Relaxed structures from a DFT study of the reaction As2(g) → As2* (adsorption of a growth species) on clean GaAs(001)-β2(2×4)

They can include metastable forms and reference structures, such as a clean host or a free molecule. Learned potentials proposed many of the starting structures, and made any amorphous part.

A slab (As56Ga44H24), relaxed in r2SCAN+rVV10 with the first 56 atoms held:
124
Lattice="15.9741 0 0 0 15.9741 0 0 0 25" pbc="T T F"
H 0.833 0 6
H 3.16 0 6
H 7.154 0 6
H 8.82 0 6
H 11.147 0 6
H 15.141 0 6
H 3.16 3.994 6
H 4.827 3.994 6
H 7.154 3.994 6
H 11.147 3.994 6
H 12.814 3.994 6
H 15.141 3.994 6
H 0.833 7.987 6
H 3.16 7.987 6
H 7.154 7.987 6
H 8.82 7.987 6
H 11.147 7.987 6
H 15.141 7.987 6
H 3.16 11.981 6
H 4.827 11.981 6
H 7.154 11.981 6
H 11.147 11.981 6
H 12.814 11.981 6
H 15.141 11.981 6
As 1.997 0 6.994
As 5.99 0 6.994
As 9.984 0 6.994
As 13.977 0 6.994
As 1.997 3.994 6.994
As 5.99 3.994 6.994
As 9.984 3.994 6.994
As 13.977 3.994 6.994
As 1.997 7.987 6.994
As 5.99 7.987 6.994
As 9.984 7.987 6.994
As 13.977 7.987 6.994
As 1.997 11.981 6.994
As 5.99 11.981 6.994
As 9.984 11.981 6.994
As 13.977 11.981 6.994
Ga 1.997 1.997 8.406
Ga 5.99 1.997 8.406
Ga 9.984 1.997 8.406
Ga 13.977 1.997 8.406
Ga 1.997 5.99 8.406
Ga 5.99 5.99 8.406
Ga 9.984 5.99 8.406
Ga 13.977 5.99 8.406
Ga 1.997 9.984 8.406
Ga 5.99 9.984 8.406
Ga 9.984 9.984 8.406
Ga 13.977 9.984 8.406
Ga 1.997 13.977 8.406
Ga 5.99 13.977 8.406
Ga 9.984 13.977 8.406
Ga 13.977 13.977 8.406
As 4.014 2.007 9.808
As 11.971 1.962 9.762
As 0.047 2.075 9.759
As 8.005 2.077 9.804
As 8.005 5.91 9.807
As 4.015 5.979 9.81
As 11.971 9.949 9.762
As 4.014 9.994 9.808
As 0.047 10.062 9.759
As 8.005 10.064 9.804
As 8.005 13.897 9.807
As 4.015 13.966 9.81
As 12.046 5.991 9.906
As 15.956 5.951 9.897
As 15.956 13.938 9.897
As 12.046 13.978 9.906
Ga 8.055 0 11.075
Ga 8.056 7.987 11.075
Ga 4.077 0 11.157
Ga 12.33 0.073 11.234
Ga 15.787 0.104 11.161
Ga 4.077 7.987 11.157
Ga 12.33 8.06 11.234
Ga 15.787 8.091 11.161
Ga 12.203 3.888 11.273
Ga 15.92 3.92 11.35
Ga 4.101 3.992 11.287
Ga 8.052 3.992 11.349
Ga 12.203 11.875 11.273
Ga 15.919 11.907 11.35
Ga 4.101 11.979 11.287
Ga 8.052 11.979 11.349
As 10.146 0.006 12.427
As 10.146 7.993 12.428
As 1.951 0.012 12.451
As 6.087 -0.001 12.467
As 1.951 7.999 12.451
As 6.087 7.986 12.467
As 14.079 0.733 12.817
As 14.037 3.27 12.814
As 2.092 3.99 12.762
As 6.063 3.99 12.842
As 10.083 3.984 12.775
As 14.079 8.72 12.817
As 14.037 11.257 12.814
As 2.092 11.977 12.762
As 6.063 11.977 12.842
As 10.083 11.971 12.775
Ga 9.461 1.849 13.822
Ga 2.682 1.852 13.822
Ga 2.672 6.141 13.803
Ga 9.469 6.133 13.804
Ga 2.682 9.839 13.822
Ga 9.461 9.836 13.822
Ga 2.672 14.128 13.803
Ga 9.469 14.12 13.805
Ga 6.078 1.792 14.105
Ga 6.077 6.188 14.1
Ga 6.078 9.779 14.105
Ga 6.077 14.175 14.1
As 4.133 1.248 15.612
As 8.021 1.245 15.622
As 4.126 6.727 15.599
As 8.025 6.722 15.61
As 4.134 9.235 15.612
As 8.021 9.232 15.622
As 4.126 14.715 15.599
As 8.025 14.709 15.611

A slab (As58Ga44H24), relaxed in r2SCAN+rVV10 with the first 56 atoms held:
126
Lattice="15.9741 0 0 0 15.9741 0 0 0 25" pbc="T T F"
H 0.833 0 6
H 3.16 0 6
H 7.154 0 6
H 8.82 0 6
H 11.147 0 6
H 15.141 0 6
H 3.16 3.994 6
H 4.827 3.994 6
H 7.154 3.994 6
H 11.147 3.994 6
H 12.814 3.994 6
H 15.141 3.994 6
H 0.833 7.987 6
H 3.16 7.987 6
H 7.154 7.987 6
H 8.82 7.987 6
H 11.147 7.987 6
H 15.141 7.987 6
H 3.16 11.981 6
H 4.827 11.981 6
H 7.154 11.981 6
H 11.147 11.981 6
H 12.814 11.981 6
H 15.141 11.981 6
As 1.997 0 6.994
As 5.99 0 6.994
As 9.984 0 6.994
As 13.977 0 6.994
As 1.997 3.994 6.994
As 5.99 3.994 6.994
As 9.984 3.994 6.994
As 13.977 3.994 6.994
As 1.997 7.987 6.994
As 5.99 7.987 6.994
As 9.984 7.987 6.994
As 13.977 7.987 6.994
As 1.997 11.981 6.994
As 5.99 11.981 6.994
As 9.984 11.981 6.994
As 13.977 11.981 6.994
Ga 1.997 1.997 8.406
Ga 5.99 1.997 8.406
Ga 9.984 1.997 8.406
Ga 13.977 1.997 8.406
Ga 1.997 5.99 8.406
Ga 5.99 5.99 8.406
Ga 9.984 5.99 8.406
Ga 13.977 5.99 8.406
Ga 1.997 9.984 8.406
Ga 5.99 9.984 8.406
Ga 9.984 9.984 8.406
Ga 13.977 9.984 8.406
Ga 1.997 13.977 8.406
Ga 5.99 13.977 8.406
Ga 9.984 13.977 8.406
Ga 13.977 13.977 8.406
As 4.015 2.01 9.808
As 11.975 1.96 9.758
As 0.047 2.07 9.76
As 8.006 2.09 9.803
As 8.012 5.943 9.819
As 4.016 5.982 9.811
As 11.968 9.923 9.763
As 4.013 9.993 9.813
As 0.045 10.052 9.773
As 8.003 10.066 9.802
As 8.001 13.903 9.803
As 4.013 13.965 9.813
As 15.96 5.933 9.89
As 12.045 5.964 9.888
As 15.953 13.946 9.906
As 12.047 13.994 9.9
Ga 8.056 0.01 11.066
Ga 8.095 8.019 11.121
Ga 4.086 0.003 11.155
Ga 12.324 0.086 11.245
Ga 15.791 0.113 11.179
Ga 4.102 7.986 11.166
Ga 12.26 8.003 11.231
Ga 15.82 8.055 11.155
Ga 11.956 11.892 11.236
Ga 12.192 3.878 11.279
Ga 4.116 3.996 11.291
Ga 8.06 4.012 11.342
Ga 4.119 11.979 11.295
Ga 8.021 11.981 11.338
Ga 15.93 3.91 11.358
Ga 0.091 11.919 11.353
As 10.146 0.032 12.419
As 1.96 0.017 12.455
As 6.093 0.004 12.466
As 1.968 7.992 12.462
As 6.106 7.996 12.478
As 10.165 8.052 12.484
As 13.976 11.109 12.544
As 14.078 0.735 12.828
As 14.038 3.274 12.816
As 2.103 3.991 12.764
As 6.078 4.001 12.844
As 10.089 4.004 12.773
As 14.062 8.611 12.783
As 2.13 11.97 12.819
As 9.996 11.961 12.775
As 6.062 11.97 12.856
Ga 2.693 1.857 13.827
Ga 9.468 1.873 13.818
Ga 2.695 6.134 13.817
Ga 9.493 6.159 13.816
Ga 9.507 14.133 13.783
Ga 2.687 14.152 13.824
Ga 2.711 9.809 13.856
Ga 6.092 1.801 14.099
Ga 6.114 6.199 14.113
Ga 6.16 9.769 14.138
Ga 6.098 14.175 14.093
Ga 9.989 9.847 14.153
As 13.659 11.617 14.934
As 8.034 1.247 15.614
As 4.15 1.259 15.612
As 4.151 6.718 15.608
As 8.056 6.752 15.624
As 4.173 9.227 15.627
As 8.084 9.261 15.615
As 4.154 14.725 15.607
As 8.054 14.71 15.591
As 11.793 10.656 15.693

A slab (As58Ga44H24), relaxed in r2SCAN+rVV10 with the first 56 atoms held:
126
Lattice="15.9741 0 0 0 15.9741 0 0 0 25" pbc="T T F"
H 0.833 0 6
H 3.16 0 6
H 7.154 0 6
H 8.82 0 6
H 11.147 0 6
H 15.141 0 6
H 3.16 3.994 6
H 4.827 3.994 6
H 7.154 3.994 6
H 11.147 3.994 6
H 12.814 3.994 6
H 15.141 3.994 6
H 0.833 7.987 6
H 3.16 7.987 6
H 7.154 7.987 6
H 8.82 7.987 6
H 11.147 7.987 6
H 15.141 7.987 6
H 3.16 11.981 6
H 4.827 11.981 6
H 7.154 11.981 6
H 11.147 11.981 6
H 12.814 11.981 6
H 15.141 11.981 6
As 1.997 0 6.994
As 5.99 0 6.994
As 9.984 0 6.994
As 13.977 0 6.994
As 1.997 3.994 6.994
As 5.99 3.994 6.994
As 9.984 3.994 6.994
As 13.977 3.994 6.994
As 1.997 7.987 6.994
As 5.99 7.987 6.994
As 9.984 7.987 6.994
As 13.977 7.987 6.994
As 1.997 11.981 6.994
As 5.99 11.981 6.994
As 9.984 11.981 6.994
As 13.977 11.981 6.994
Ga 1.997 1.997 8.406
Ga 5.99 1.997 8.406
Ga 9.984 1.997 8.406
Ga 13.977 1.997 8.406
Ga 1.997 5.99 8.406
Ga 5.99 5.99 8.406
Ga 9.984 5.99 8.406
Ga 13.977 5.99 8.406
Ga 1.997 9.984 8.406
Ga 5.99 9.984 8.406
Ga 9.984 9.984 8.406
Ga 13.977 9.984 8.406
Ga 1.997 13.977 8.406
Ga 5.99 13.977 8.406
Ga 9.984 13.977 8.406
Ga 13.977 13.977 8.406
As 4.015 2.007 9.809
As 11.974 1.967 9.76
As 0.048 2.077 9.76
As 8.006 2.074 9.805
As 8.003 5.913 9.805
As 4.013 5.979 9.814
As 4.012 9.99 9.814
As 11.967 9.989 9.757
As 0.045 10.067 9.772
As 8.004 10.069 9.801
As 8.011 13.875 9.817
As 4.015 13.963 9.81
As 15.955 5.929 9.904
As 12.046 5.955 9.89
As 15.959 13.948 9.894
As 12.045 13.997 9.893
Ga 8.034 7.997 11.069
Ga 15.931 8.065 11.147
Ga 8.061 15.963 11.066
Ga 12.325 0.082 11.233
Ga 15.793 0.11 11.169
Ga 4.088 7.984 11.167
Ga 12.106 8.034 11.165
Ga 4.087 15.972 11.156
Ga 12.188 3.87 11.298
Ga 4.116 3.99 11.293
Ga 8.056 3.994 11.347
Ga 12.119 11.927 11.289
Ga 4.125 11.978 11.294
Ga 15.929 3.903 11.375
Ga 15.948 11.931 11.352
Ga 8.081 11.955 11.384
As 10.151 0.002 12.421
As 10.063 8.019 12.439
As 1.959 0.011 12.452
As 1.984 8 12.517
As 6.087 7.986 12.479
As 14.001 8.849 12.542
As 6.096 15.967 12.464
As 14.079 0.727 12.819
As 14.038 3.265 12.83
As 2.105 3.983 12.771
As 6.075 3.992 12.85
As 10.085 3.982 12.78
As 14.015 11.346 12.792
As 10.096 11.924 12.817
As 2.107 11.978 12.77
As 6.078 11.963 12.852
Ga 2.695 1.843 13.83
Ga 9.473 1.841 13.818
Ga 2.696 6.112 13.843
Ga 9.495 6.134 13.825
Ga 2.686 14.132 13.808
Ga 9.518 14.098 13.793
Ga 2.714 9.864 13.866
Ga 6.094 1.786 14.102
Ga 6.114 6.192 14.118
Ga 6.154 9.769 14.13
Ga 9.983 9.781 14.141
Ga 6.098 14.164 14.093
As 13.719 8.18 14.889
As 4.152 1.243 15.614
As 8.036 1.231 15.616
As 4.155 6.725 15.619
As 8.055 6.744 15.632
As 4.174 9.238 15.627
As 8.07 9.255 15.611
As 4.147 14.709 15.598
As 8.053 14.694 15.59
As 11.809 9.02 15.685

A slab (As58Ga44H24), relaxed in r2SCAN+rVV10 with the first 56 atoms held:
126
Lattice="15.9741 0 0 0 15.9741 0 0 0 25" pbc="T T F"
H 0.833 0 6
H 3.16 0 6
H 7.154 0 6
H 8.82 0 6
H 11.147 0 6
H 15.141 0 6
H 3.16 3.994 6
H 4.827 3.994 6
H 7.154 3.994 6
H 11.147 3.994 6
H 12.814 3.994 6
H 15.141 3.994 6
H 0.833 7.987 6
H 3.16 7.987 6
H 7.154 7.987 6
H 8.82 7.987 6
H 11.147 7.987 6
H 15.141 7.987 6
H 3.16 11.981 6
H 4.827 11.981 6
H 7.154 11.981 6
H 11.147 11.981 6
H 12.814 11.981 6
H 15.141 11.981 6
As 1.997 0 6.994
As 5.99 0 6.994
As 9.984 0 6.994
As 13.977 0 6.994
As 1.997 3.994 6.994
As 5.99 3.994 6.994
As 9.984 3.994 6.994
As 13.977 3.994 6.994
As 1.997 7.987 6.994
As 5.99 7.987 6.994
As 9.984 7.987 6.994
As 13.977 7.987 6.994
As 1.997 11.981 6.994
As 5.99 11.981 6.994
As 9.984 11.981 6.994
As 13.977 11.981 6.994
Ga 1.997 1.997 8.406
Ga 5.99 1.997 8.406
Ga 9.984 1.997 8.406
Ga 13.977 1.997 8.406
Ga 1.997 5.99 8.406
Ga 5.99 5.99 8.406
Ga 9.984 5.99 8.406
Ga 13.977 5.99 8.406
Ga 1.997 9.984 8.406
Ga 5.99 9.984 8.406
Ga 9.984 9.984 8.406
Ga 13.977 9.984 8.406
Ga 1.997 13.977 8.406
Ga 5.99 13.977 8.406
Ga 9.984 13.977 8.406
Ga 13.977 13.977 8.406
As 11.968 1.936 9.763
As 4.013 2.006 9.814
As 0.045 2.065 9.774
As 8.003 2.078 9.802
As 8.001 5.916 9.802
As 4.013 5.978 9.814
As 11.975 9.947 9.758
As 4.015 9.997 9.808
As 0.047 10.058 9.76
As 8.006 10.076 9.803
As 8.012 13.929 9.819
As 4.016 13.969 9.812
As 12.046 6.008 9.899
As 15.953 5.959 9.906
As 15.96 13.92 9.891
As 12.045 13.951 9.888
Ga 8.094 0.031 11.12
Ga 8.056 7.996 11.066
Ga 4.101 -0.001 11.167
Ga 12.26 0.017 11.231
Ga 15.82 0.069 11.156
Ga 11.955 3.906 11.234
Ga 4.086 7.99 11.156
Ga 12.323 8.073 11.246
Ga 15.791 8.1 11.18
Ga 4.119 3.992 11.295
Ga 8.021 3.993 11.337
Ga 12.192 11.865 11.279
Ga 4.116 11.982 11.291
Ga 8.061 11.998 11.342
Ga 0.092 3.933 11.352
Ga 15.93 11.897 11.359
As 10.146 8.019 12.42
As 1.968 0.004 12.463
As 6.106 0.009 12.478
As 10.165 0.064 12.484
As 13.975 3.124 12.54
As 1.96 8.004 12.455
As 6.093 7.991 12.466
As 14.062 0.626 12.784
As 2.13 3.983 12.819
As 9.996 3.974 12.774
As 14.078 8.722 12.828
As 14.038 11.26 12.816
As 2.103 11.977 12.764
As 6.078 11.988 12.844
As 10.09 11.99 12.773
As 6.063 3.982 12.856
Ga 9.507 6.146 13.784
Ga 2.686 6.164 13.824
Ga 2.694 9.844 13.828
Ga 9.468 9.86 13.818
Ga 2.695 14.12 13.817
Ga 9.493 14.145 13.816
Ga 2.712 1.821 13.857
Ga 6.161 1.782 14.138
Ga 6.098 6.188 14.093
Ga 6.093 9.788 14.1
Ga 6.114 14.187 14.113
Ga 9.986 1.86 14.151
As 13.658 3.636 14.929
As 4.174 1.24 15.627
As 8.084 1.274 15.617
As 4.153 6.738 15.607
As 8.054 6.722 15.591
As 4.15 9.246 15.613
As 8.034 9.234 15.615
As 4.152 14.705 15.608
As 8.057 14.74 15.625
As 11.784 2.691 15.686

A slab (As58Ga44H24), relaxed in r2SCAN+rVV10 with the first 56 atoms held:
126
Lattice="15.9741 0 0 0 15.9741 0 0 0 25" pbc="T T F"
H 0.833 0 6
H 3.16 0 6
H 7.154 0 6
H 8.82 0 6
H 11.147 0 6
H 15.141 0 6
H 3.16 3.994 6
H 4.827 3.994 6
H 7.154 3.994 6
H 11.147 3.994 6
H 12.814 3.994 6
H 15.141 3.994 6
H 0.833 7.987 6
H 3.16 7.987 6
H 7.154 7.987 6
H 8.82 7.987 6
H 11.147 7.987 6
H 15.141 7.987 6
H 3.16 11.981 6
H 4.827 11.981 6
H 7.154 11.981 6
H 11.147 11.981 6
H 12.814 11.981 6
H 15.141 11.981 6
As 1.997 0 6.994
As 5.99 0 6.994
As 9.984 0 6.994
As 13.977 0 6.994
As 1.997 3.994 6.994
As 5.99 3.994 6.994
As 9.984 3.994 6.994
As 13.977 3.994 6.994
As 1.997 7.987 6.994
As 5.99 7.987 6.994
As 9.984 7.987 6.994
As 13.977 7.987 6.994
As 1.997 11.981 6.994
As 5.99 11.981 6.994
As 9.984 11.981 6.994
As 13.977 11.981 6.994
Ga 1.997 1.997 8.406
Ga 5.99 1.997 8.406
Ga 9.984 1.997 8.406
Ga 13.977 1.997 8.406
Ga 1.997 5.99 8.406
Ga 5.99 5.99 8.406
Ga 9.984 5.99 8.406
Ga 13.977 5.99 8.406
Ga 1.997 9.984 8.406
Ga 5.99 9.984 8.406
Ga 9.984 9.984 8.406
Ga 13.977 9.984 8.406
Ga 1.997 13.977 8.406
Ga 5.99 13.977 8.406
Ga 9.984 13.977 8.406
Ga 13.977 13.977 8.406
As 11.97 10.027 9.741
As 4.016 2.009 9.81
As 11.976 1.987 9.763
As 0.049 2.075 9.764
As 8.009 2.085 9.81
As 7.994 5.888 9.788
As 4.013 5.981 9.819
As 4.013 9.984 9.818
As 0.039 10.056 9.793
As 7.998 10.071 9.787
As 8.009 13.891 9.808
As 4.017 13.963 9.812
As 15.955 5.904 9.909
As 12.056 5.964 9.909
As 15.965 13.942 9.887
As 12.043 14.012 9.882
Ga 8 7.979 11.019
Ga 8.065 0.001 11.064
Ga 12.126 8.087 11.145
Ga 4.091 0.001 11.157
Ga 12.327 0.091 11.222
Ga 15.797 0.099 11.165
Ga 4.09 7.981 11.182
Ga 15.962 8.029 11.152
Ga 4.127 3.991 11.3
Ga 4.131 11.974 11.291
Ga 12.154 11.952 11.267
Ga 12.159 3.868 11.354
Ga 15.919 3.886 11.401
Ga 8.076 3.999 11.373
Ga 15.972 11.94 11.357
Ga 8.071 11.969 11.35
As 10.016 7.885 12.349
As 10.156 15.956 12.414
As 1.964 0.011 12.453
As 1.995 7.985 12.546
As 6.099 7.973 12.48
As 6.102 15.969 12.464
As 14.025 8.921 12.595
As 14.084 0.684 12.811
As 2.114 3.982 12.779
As 10.077 3.998 12.804
As 14.034 11.414 12.796
As 10.105 11.94 12.778
As 2.124 11.977 12.778
As 6.092 11.965 12.85
As 14.034 3.227 12.856
As 6.088 3.996 12.857
Ga 2.706 1.842 13.832
Ga 9.502 1.842 13.796
Ga 9.623 9.747 13.828
Ga 2.695 14.137 13.81
Ga 9.499 14.098 13.799
Ga 2.737 6.095 13.863
Ga 2.744 9.863 13.867
Ga 6.11 1.791 14.102
Ga 6.201 6.188 14.132
Ga 10 6.16 14.149
Ga 6.173 9.765 14.119
Ga 6.103 14.169 14.094
As 12.491 8.381 14.438
As 12.491 6.133 14.573
As 4.164 1.242 15.613
As 8.06 1.234 15.601
As 4.212 6.72 15.617
As 8.123 6.708 15.632
As 4.214 9.234 15.628
As 8.125 9.215 15.626
As 4.155 14.708 15.601
As 8.052 14.698 15.6

A slab (As58Ga44H24), relaxed in r2SCAN+rVV10 with the first 56 atoms held:
126
Lattice="15.9741 0 0 0 15.9741 0 0 0 25" pbc="T T F"
H 0.833 0 6
H 3.16 0 6
H 7.154 0 6
H 8.82 0 6
H 11.147 0 6
H 15.141 0 6
H 3.16 3.994 6
H 4.827 3.994 6
H 7.154 3.994 6
H 11.147 3.994 6
H 12.814 3.994 6
H 15.141 3.994 6
H 0.833 7.987 6
H 3.16 7.987 6
H 7.154 7.987 6
H 8.82 7.987 6
H 11.147 7.987 6
H 15.141 7.987 6
H 3.16 11.981 6
H 4.827 11.981 6
H 7.154 11.981 6
H 11.147 11.981 6
H 12.814 11.981 6
H 15.141 11.981 6
As 1.997 0 6.994
As 5.99 0 6.994
As 9.984 0 6.994
As 13.977 0 6.994
As 1.997 3.994 6.994
As 5.99 3.994 6.994
As 9.984 3.994 6.994
As 13.977 3.994 6.994
As 1.997 7.987 6.994
As 5.99 7.987 6.994
As 9.984 7.987 6.994
As 13.977 7.987 6.994
As 1.997 11.981 6.994
As 5.99 11.981 6.994
As 9.984 11.981 6.994
As 13.977 11.981 6.994
Ga 1.997 1.997 8.406
Ga 5.99 1.997 8.406
Ga 9.984 1.997 8.406
Ga 13.977 1.997 8.406
Ga 1.997 5.99 8.406
Ga 5.99 5.99 8.406
Ga 9.984 5.99 8.406
Ga 13.977 5.99 8.406
Ga 1.997 9.984 8.406
Ga 5.99 9.984 8.406
Ga 9.984 9.984 8.406
Ga 13.977 9.984 8.406
Ga 1.997 13.977 8.406
Ga 5.99 13.977 8.406
Ga 9.984 13.977 8.406
Ga 13.977 13.977 8.406
As 4.016 2.006 9.808
As 11.973 1.961 9.76
As 0.048 2.075 9.76
As 8.007 2.077 9.806
As 8 5.892 9.789
As 4.018 5.986 9.818
As 4.017 9.988 9.815
As 11.967 9.951 9.767
As 0.046 10.058 9.765
As 8 10.079 9.788
As 8.007 13.896 9.807
As 4.016 13.97 9.809
As 12.042 5.993 9.912
As 15.956 5.952 9.901
As 15.956 13.936 9.899
As 12.048 13.981 9.904
Ga 8.005 7.985 11.002
Ga 8.061 -0.001 11.072
Ga 4.082 0.001 11.161
Ga 12.336 0.075 11.234
Ga 15.79 0.103 11.163
Ga 4.074 7.988 11.184
Ga 15.771 8.088 11.173
Ga 12.202 3.883 11.273
Ga 4.107 3.992 11.284
Ga 8.063 3.993 11.348
Ga 12.277 8.064 11.259
Ga 12.199 11.884 11.275
Ga 4.103 11.982 11.281
Ga 8.062 11.977 11.348
Ga 15.926 3.92 11.352
Ga 15.919 11.904 11.355
As 10.153 0.003 12.424
As 10.017 7.991 12.367
As 1.955 0.012 12.455
As 6.097 0 12.468
As 1.941 8.001 12.472
As 6.118 7.984 12.463
As 14.083 0.736 12.819
As 14.041 3.274 12.813
As 2.101 3.987 12.763
As 6.08 3.976 12.834
As 10.084 3.974 12.763
As 14.052 8.718 12.826
As 14.03 11.258 12.819
As 2.098 11.98 12.763
As 6.076 11.998 12.827
As 10.08 11.975 12.768
Ga 9.495 1.842 13.831
Ga 2.696 1.851 13.822
Ga 2.705 6.135 13.793
Ga 2.72 9.847 13.811
Ga 2.686 14.128 13.802
Ga 9.5 14.121 13.814
Ga 9.951 6.149 13.907
Ga 9.913 9.812 13.929
Ga 6.098 1.788 14.111
Ga 6.153 6.165 14.065
Ga 6.16 9.81 14.055
Ga 6.095 14.182 14.105
As 4.149 1.248 15.612
As 8.043 1.246 15.627
As 4.185 6.728 15.562
As 4.202 9.238 15.572
As 4.141 14.714 15.599
As 8.046 14.709 15.615
As 7.619 6.753 16.058
As 7.633 9.236 16.052
As 10.138 6.726 16.206
As 10.157 9.219 16.216

A slab (As58Ga44H24), relaxed in r2SCAN+rVV10 with the first 56 atoms held:
126
Lattice="15.9741 0 0 0 15.9741 0 0 0 25" pbc="T T F"
H 0.833 0 6
H 3.16 0 6
H 7.154 0 6
H 8.82 0 6
H 11.147 0 6
H 15.141 0 6
H 3.16 3.994 6
H 4.827 3.994 6
H 7.154 3.994 6
H 11.147 3.994 6
H 12.814 3.994 6
H 15.141 3.994 6
H 0.833 7.987 6
H 3.16 7.987 6
H 7.154 7.987 6
H 8.82 7.987 6
H 11.147 7.987 6
H 15.141 7.987 6
H 3.16 11.981 6
H 4.827 11.981 6
H 7.154 11.981 6
H 11.147 11.981 6
H 12.814 11.981 6
H 15.141 11.981 6
As 1.997 0 6.994
As 5.99 0 6.994
As 9.984 0 6.994
As 13.977 0 6.994
As 1.997 3.994 6.994
As 5.99 3.994 6.994
As 9.984 3.994 6.994
As 13.977 3.994 6.994
As 1.997 7.987 6.994
As 5.99 7.987 6.994
As 9.984 7.987 6.994
As 13.977 7.987 6.994
As 1.997 11.981 6.994
As 5.99 11.981 6.994
As 9.984 11.981 6.994
As 13.977 11.981 6.994
Ga 1.997 1.997 8.406
Ga 5.99 1.997 8.406
Ga 9.984 1.997 8.406
Ga 13.977 1.997 8.406
Ga 1.997 5.99 8.406
Ga 5.99 5.99 8.406
Ga 9.984 5.99 8.406
Ga 13.977 5.99 8.406
Ga 1.997 9.984 8.406
Ga 5.99 9.984 8.406
Ga 9.984 9.984 8.406
Ga 13.977 9.984 8.406
Ga 1.997 13.977 8.406
Ga 5.99 13.977 8.406
Ga 9.984 13.977 8.406
Ga 13.977 13.977 8.406
As 11.972 1.924 9.748
As 4.012 2.01 9.815
As 0.041 2.09 9.785
As 7.996 2.064 9.794
As 7.997 5.91 9.794
As 4.014 5.982 9.816
As 11.976 9.945 9.76
As 4.018 9.988 9.813
As 8.01 10.039 9.811
As 0.05 10.073 9.762
As 8.006 13.883 9.805
As 4.016 13.96 9.812
As 12.052 6.02 9.916
As 15.958 6.002 9.901
As 15.961 13.949 9.892
As 12.045 13.965 9.889
Ga 8.088 7.961 11.106
Ga 8.056 15.962 11.065
Ga 12.298 0.034 11.23
Ga 15.818 0.096 11.175
Ga 11.975 3.88 11.208
Ga 4.103 7.986 11.175
Ga 15.787 8.13 11.209
Ga 4.089 15.97 11.153
Ga 0.133 3.993 11.333
Ga 4.116 3.998 11.298
Ga 7.981 3.988 11.315
Ga 12.298 8.095 11.293
Ga 12.199 11.876 11.265
Ga 15.934 11.926 11.348
Ga 4.121 11.971 11.294
Ga 8.066 11.96 11.344
As 10.143 15.951 12.426
As 1.967 0.003 12.464
As 10.15 7.928 12.461
As 1.971 8.005 12.471
As 6.116 7.973 12.482
As 6.094 15.966 12.467
As 14.022 3.171 12.558
As 9.948 4.002 12.728
As 14.067 0.663 12.821
As 2.139 4.006 12.831
As 14.074 8.791 12.849
As 14.046 11.334 12.8
As 10.097 11.948 12.77
As 2.107 11.969 12.764
As 6.086 11.964 12.847
As 6.053 3.999 12.861
Ga 2.701 1.83 13.844
Ga 9.482 1.853 13.778
Ga 2.729 6.181 13.846
Ga 2.719 9.841 13.841
Ga 9.494 9.802 13.82
Ga 2.688 14.11 13.811
Ga 9.48 14.087 13.802
Ga 6.1 1.791 14.099
Ga 6.198 6.198 14.141
Ga 6.135 9.764 14.123
Ga 6.096 14.164 14.096
Ga 10.039 6.119 14.166
As 12.574 3.843 14.445
As 12.584 6.092 14.487
As 4.161 1.235 15.622
As 8.053 1.25 15.596
As 4.203 6.739 15.622
As 8.132 6.698 15.634
As 4.182 9.247 15.626
As 8.08 9.207 15.644
As 4.145 14.702 15.6
As 8.043 14.712 15.603
